Relaxed structures from a DFT study of Ti(CH3CH(CH3)O) adsorbed on Si/Ti-terminated C54-TiSi2(131) (axes a < b < c)

They can include metastable forms and reference structures, such as a clean host or a free molecule. Learned potentials proposed many of the starting structures, and made any amorphous part.

A slab (C3H7OSi48Ti25, net moment 1.1 μB), relaxed in rev-vdW-DF2 with the first 36 atoms held:
84
Lattice="11.2998 0 0 -0.3276 9.7828 0 0 0 25" pbc="T T F"
Ti 2.534 0.134 6.02
Si -0.004 1.211 6
Si 8.731 2.317 6.04
Ti 6.192 3.394 6.02
Si 3.653 4.472 6
Si 1.088 5.578 6.04
Ti 9.849 6.655 6.02
Si 7.311 7.733 6
Si 4.746 8.839 6.04
Si 6.667 0.95 6.575
Si 4.103 2.057 6.615
Ti 1.564 3.134 6.596
Si 10.325 4.211 6.575
Si 7.76 5.317 6.615
Ti 5.221 6.395 6.596
Si 2.682 7.472 6.575
Si 0.117 8.578 6.615
Ti 8.879 9.656 6.596
Si 4.083 0.167 8.302
Si 1.518 1.274 8.342
Ti 10.279 2.351 8.322
Si 7.74 3.428 8.302
Si 5.175 4.535 8.342
Ti 2.636 5.612 8.322
Si 0.098 6.689 8.302
Si 8.832 7.796 8.342
Ti 6.294 8.873 8.322
Si 8.189 1.013 8.918
Ti 5.651 2.09 8.898
Si 3.112 3.168 8.878
Si 0.547 4.274 8.918
Ti 9.308 5.351 8.898
Si 6.769 6.428 8.878
Si 4.204 7.535 8.918
Ti 1.666 8.612 8.898
Si 10.427 9.69 8.878
Si 0.521 2.38 10.616
Si 9.282 3.488 10.63
Si 4.156 5.663 10.615
Si 7.827 8.906 10.622
Si 5.589 0.265 10.688
Ti 3.045 1.33 10.681
Ti 6.695 4.603 10.69
Si 1.598 6.783 10.686
Ti 10.359 7.845 10.676
Ti 9.733 1.029 11.201
Si 7.228 2.157 11.204
Ti 2.075 4.308 11.209
Si 10.873 5.394 11.179
Ti 5.746 7.57 11.235
Si 3.238 8.668 11.173
Si 4.598 3.27 11.279
Si 8.272 6.516 11.284
Si 0.623 9.778 11.275
Si 8.384 4.479 12.826
Ti 7.131 0.268 12.884
Si 4.679 1.307 12.924
Ti 10.794 3.513 12.882
Ti 3.13 6.804 12.887
Si 0.682 7.798 12.91
Si 1.985 2.472 12.98
Si 5.609 5.767 13.038
Si 9.3 8.989 12.981
Ti 2.546 0.003 13.442
Si -0.025 1.03 13.479
Si 8.801 2.038 13.531
Si 3.566 4.339 13.47
Si 1.081 5.367 13.53
Ti 9.835 6.486 13.488
Si 4.711 8.656 13.485
Ti 6.209 3.306 13.577
Si 7.331 7.681 13.723
Ti 7.436 5.434 14.909
O 6.528 3.749 15.502
H 7.713 2.243 16.28
C 7.132 3.111 16.646
H 8.901 4.401 16.554
H 5.37 1.946 17.071
C 8.085 4.133 17.262
C 6.039 2.647 17.59
H 7.532 5.043 17.572
H 5.441 3.501 17.942
H 8.591 3.746 18.158
H 6.475 2.134 18.46

A slab (C3H7OSi48Ti25, net moment 1 μB), relaxed in rev-vdW-DF2 with the first 36 atoms held:
84
Lattice="11.2998 0 0 -0.3276 9.7828 0 0 0 25" pbc="T T F"
Ti 2.534 0.134 6.02
Si -0.004 1.211 6
Si 8.731 2.317 6.04
Ti 6.192 3.394 6.02
Si 3.653 4.472 6
Si 1.088 5.578 6.04
Ti 9.849 6.655 6.02
Si 7.311 7.733 6
Si 4.746 8.839 6.04
Si 6.667 0.95 6.575
Si 4.103 2.057 6.615
Ti 1.564 3.134 6.596
Si 10.325 4.211 6.575
Si 7.76 5.317 6.615
Ti 5.221 6.395 6.596
Si 2.682 7.472 6.575
Si 0.117 8.578 6.615
Ti 8.879 9.656 6.596
Si 4.083 0.167 8.302
Si 1.518 1.274 8.342
Ti 10.279 2.351 8.322
Si 7.74 3.428 8.302
Si 5.175 4.535 8.342
Ti 2.636 5.612 8.322
Si 0.098 6.689 8.302
Si 8.832 7.796 8.342
Ti 6.294 8.873 8.322
Si 8.189 1.013 8.918
Ti 5.651 2.09 8.898
Si 3.112 3.168 8.878
Si 0.547 4.274 8.918
Ti 9.308 5.351 8.898
Si 6.769 6.428 8.878
Si 4.204 7.535 8.918
Ti 1.666 8.612 8.898
Si 10.427 9.69 8.878
Si 0.513 2.385 10.625
Si 4.18 5.641 10.615
Si 1.64 6.753 10.636
Si 7.814 8.923 10.61
Si 5.58 0.263 10.688
Ti 3.044 1.324 10.678
Si 9.248 3.526 10.684
Ti 6.704 4.588 10.678
Ti 10.354 7.863 10.692
Ti 9.732 1.049 11.227
Si 7.223 2.145 11.173
Ti 2.091 4.292 11.197
Si 10.892 5.417 11.204
Ti 5.733 7.57 11.22
Si 3.231 8.653 11.181
Si 4.609 3.257 11.275
Si 8.258 6.53 11.287
Si 0.632 9.771 11.281
Si 0.734 7.73 12.846
Ti 7.114 0.28 12.885
Si 4.663 1.278 12.917
Ti 10.786 3.533 12.884
Si 8.334 4.556 12.915
Ti 3.151 6.772 12.887
Si 1.98 2.474 12.986
Si 5.636 5.722 12.968
Si 9.262 9.038 13.022
Ti 6.203 3.261 13.445
Si 8.699 2.125 13.486
Si 3.627 4.287 13.481
Si 1.162 5.287 13.549
Si 7.238 7.595 13.464
Si 4.724 8.64 13.532
Ti 2.178 9.744 13.484
Ti 9.847 6.564 13.574
Si 0.022 1.176 13.731
Ti -0.251 8.702 14.902
O 10.155 7.033 15.513
H 8.203 7.054 16.211
H 9.123 9.349 16.379
C 9.227 7.175 16.614
C 9.386 8.594 17.15
H 9.431 5.103 17.175
H 10.422 8.763 17.509
C 9.515 6.095 17.64
H 10.535 6.204 18.041
H 8.72 8.789 18.003
H 8.798 6.156 18.472

A slab (C3H7OSi48Ti25), relaxed in rev-vdW-DF2 with the first 36 atoms held:
84
Lattice="11.2998 0 0 -0.3276 9.7828 0 0 0 25" pbc="T T F"
Ti 2.534 0.134 6.02
Si -0.004 1.211 6
Si 8.731 2.317 6.04
Ti 6.192 3.394 6.02
Si 3.653 4.472 6
Si 1.088 5.578 6.04
Ti 9.849 6.655 6.02
Si 7.311 7.733 6
Si 4.746 8.839 6.04
Si 6.667 0.95 6.575
Si 4.103 2.057 6.615
Ti 1.564 3.134 6.596
Si 10.325 4.211 6.575
Si 7.76 5.317 6.615
Ti 5.221 6.395 6.596
Si 2.682 7.472 6.575
Si 0.117 8.578 6.615
Ti 8.879 9.656 6.596
Si 4.083 0.167 8.302
Si 1.518 1.274 8.342
Ti 10.279 2.351 8.322
Si 7.74 3.428 8.302
Si 5.175 4.535 8.342
Ti 2.636 5.612 8.322
Si 0.098 6.689 8.302
Si 8.832 7.796 8.342
Ti 6.294 8.873 8.322
Si 8.189 1.013 8.918
Ti 5.651 2.09 8.898
Si 3.112 3.168 8.878
Si 0.547 4.274 8.918
Ti 9.308 5.351 8.898
Si 6.769 6.428 8.878
Si 4.204 7.535 8.918
Ti 1.666 8.612 8.898
Si 10.427 9.69 8.878
Si 4.131 5.655 10.536
Si 0.52 2.39 10.632
Ti 6.749 4.535 10.577
Si 7.816 8.914 10.616
Si 5.588 0.28 10.701
Ti 3.045 1.334 10.71
Si 9.274 3.496 10.672
Si 1.6 6.795 10.697
Ti 10.338 7.855 10.712
Ti 9.732 1.022 11.219
Si 7.236 2.127 11.215
Si 10.882 5.403 11.181
Ti 5.726 7.601 11.194
Si 3.236 8.675 11.194
Si 4.633 3.252 11.301
Ti 2.088 4.31 11.277
Si 8.22 6.528 11.303
Si 0.624 9.779 11.282
Si 5.627 5.535 12.544
Si 8.362 4.505 12.837
Ti 7.12 0.258 12.897
Ti 10.788 3.521 12.896
Ti 3.163 6.766 12.876
Si 4.697 1.298 12.995
Si 1.999 2.444 13.027
Si 0.675 7.83 12.967
Si 9.237 8.983 13.02
Ti 9.838 6.514 13.43
Si 11.253 1.024 13.498
Si 8.772 2.059 13.54
Si 1.006 5.441 13.501
Ti 2.233 9.777 13.465
Ti 6.226 3.329 13.608
Si 3.547 4.327 13.605
Si 7.18 7.48 13.588
Si 4.778 8.54 13.611
Ti 5.261 5.822 14.814
O 6.262 4.216 15.426
H 8.239 4.441 15.976
C 7.257 4.308 16.473
H 7.468 2.162 16.619
H 6.949 6.457 16.687
C 7.256 3.019 17.275
C 6.937 5.54 17.31
H 6.277 2.866 17.754
H 5.953 5.432 17.798
H 8.031 3.055 18.056
H 7.689 5.694 18.098

A slab (C3H7OSi48Ti25, net moment 1 μB), relaxed in rev-vdW-DF2 with the first 36 atoms held:
84
Lattice="11.2998 0 0 -0.3276 9.7828 0 0 0 25" pbc="T T F"
Ti 2.534 0.134 6.02
Si -0.004 1.211 6
Si 8.731 2.317 6.04
Ti 6.192 3.394 6.02
Si 3.653 4.472 6
Si 1.088 5.578 6.04
Ti 9.849 6.655 6.02
Si 7.311 7.733 6
Si 4.746 8.839 6.04
Si 6.667 0.95 6.575
Si 4.103 2.057 6.615
Ti 1.564 3.134 6.596
Si 10.325 4.211 6.575
Si 7.76 5.317 6.615
Ti 5.221 6.395 6.596
Si 2.682 7.472 6.575
Si 0.117 8.578 6.615
Ti 8.879 9.656 6.596
Si 4.083 0.167 8.302
Si 1.518 1.274 8.342
Ti 10.279 2.351 8.322
Si 7.74 3.428 8.302
Si 5.175 4.535 8.342
Ti 2.636 5.612 8.322
Si 0.098 6.689 8.302
Si 8.832 7.796 8.342
Ti 6.294 8.873 8.322
Si 8.189 1.013 8.918
Ti 5.651 2.09 8.898
Si 3.112 3.168 8.878
Si 0.547 4.274 8.918
Ti 9.308 5.351 8.898
Si 6.769 6.428 8.878
Si 4.204 7.535 8.918
Ti 1.666 8.612 8.898
Si 10.427 9.69 8.878
Si 0.513 2.385 10.625
Si 4.181 5.641 10.615
Si 1.64 6.752 10.636
Si 7.814 8.923 10.61
Si 5.581 0.263 10.687
Ti 3.044 1.324 10.678
Si 9.248 3.526 10.684
Ti 6.704 4.589 10.678
Ti 10.354 7.863 10.692
Ti 9.732 1.049 11.227
Si 7.223 2.145 11.173
Ti 2.092 4.292 11.197
Si 10.892 5.417 11.204
Ti 5.734 7.57 11.22
Si 3.231 8.653 11.181
Si 4.609 3.257 11.275
Si 8.258 6.53 11.287
Si 0.632 9.772 11.281
Si 0.736 7.729 12.845
Ti 7.115 0.28 12.885
Si 4.663 1.278 12.917
Ti 10.786 3.533 12.884
Si 8.335 4.557 12.915
Ti 3.152 6.772 12.886
Si 1.98 2.474 12.986
Si 5.636 5.722 12.968
Si 9.262 9.038 13.023
Ti 6.203 3.261 13.445
Si 8.7 2.124 13.486
Si 3.628 4.287 13.481
Si 1.163 5.287 13.548
Si 7.239 7.595 13.466
Si 4.725 8.64 13.532
Ti 2.179 9.744 13.484
Ti 9.848 6.564 13.574
Si 0.023 1.177 13.732
Ti -0.249 8.702 14.9
O 10.162 7.031 15.512
H 8.219 7.037 16.232
H 9.127 9.338 16.393
C 9.246 7.165 16.623
H 9.472 5.093 17.179
C 9.402 8.584 17.16
H 10.441 8.759 17.508
C 9.555 6.085 17.644
H 10.579 6.201 18.031
H 8.745 8.773 18.021
H 8.849 6.139 18.486

A slab (C3H7OSi48Ti25), relaxed in rev-vdW-DF2 with the first 36 atoms held:
84
Lattice="11.2998 0 0 -0.3276 9.7828 0 0 0 25" pbc="T T F"
Ti 2.534 0.134 6.02
Si -0.004 1.211 6
Si 8.731 2.317 6.04
Ti 6.192 3.394 6.02
Si 3.653 4.472 6
Si 1.088 5.578 6.04
Ti 9.849 6.655 6.02
Si 7.311 7.733 6
Si 4.746 8.839 6.04
Si 6.667 0.95 6.575
Si 4.103 2.057 6.615
Ti 1.564 3.134 6.596
Si 10.325 4.211 6.575
Si 7.76 5.317 6.615
Ti 5.221 6.395 6.596
Si 2.682 7.472 6.575
Si 0.117 8.578 6.615
Ti 8.879 9.656 6.596
Si 4.083 0.167 8.302
Si 1.518 1.274 8.342
Ti 10.279 2.351 8.322
Si 7.74 3.428 8.302
Si 5.175 4.535 8.342
Ti 2.636 5.612 8.322
Si 0.098 6.689 8.302
Si 8.832 7.796 8.342
Ti 6.294 8.873 8.322
Si 8.189 1.013 8.918
Ti 5.651 2.09 8.898
Si 3.112 3.168 8.878
Si 0.547 4.274 8.918
Ti 9.308 5.351 8.898
Si 6.769 6.428 8.878
Si 4.204 7.535 8.918
Ti 1.666 8.612 8.898
Si 10.427 9.69 8.878
Si 0.497 2.372 10.629
Si 4.167 5.661 10.63
Ti 10.395 7.799 10.616
Si 7.826 8.928 10.583
Si 5.594 0.267 10.687
Ti 3.037 1.321 10.675
Si 9.238 3.527 10.697
Ti 6.691 4.612 10.699
Si 1.624 6.761 10.678
Si 7.197 2.181 11.191
Ti 2.085 4.285 11.192
Si 10.882 5.368 11.219
Ti 5.75 7.577 11.218
Si 3.251 8.652 11.157
Ti 9.705 1.07 11.334
Si 4.593 3.269 11.252
Si 8.284 6.528 11.267
Si 0.607 9.769 11.294
Si 9.328 8.754 12.706
Ti 7.136 0.283 12.87
Si 4.664 1.309 12.905
Ti 10.765 3.481 12.923
Ti 3.136 6.801 12.896
Si 0.704 7.765 12.88
Si 1.994 2.475 12.974
Si 8.295 4.621 12.981
Si 5.646 5.787 13.001
Ti 6.129 3.321 13.433
Ti 2.258 9.742 13.412
Si 3.597 4.321 13.468
Si 1.12 5.299 13.51
Ti 9.901 6.496 13.537
Si 4.74 8.662 13.486
Si 0.188 1.003 13.553
Si 8.515 2.296 13.582
Si 7.264 7.634 13.598
Ti 9.415 0.238 14.748
H 9.013 6.403 15.554
H 10.744 7.099 15.611
C 9.862 6.752 16.194
O 9.211 9.084 16.299
H 10.183 5.89 16.796
H 7.26 7.361 16.968
C 9.35 7.91 17.065
C 8.026 7.557 17.735
H 10.115 8.111 17.841
H 8.135 6.663 18.367
H 7.684 8.391 18.363
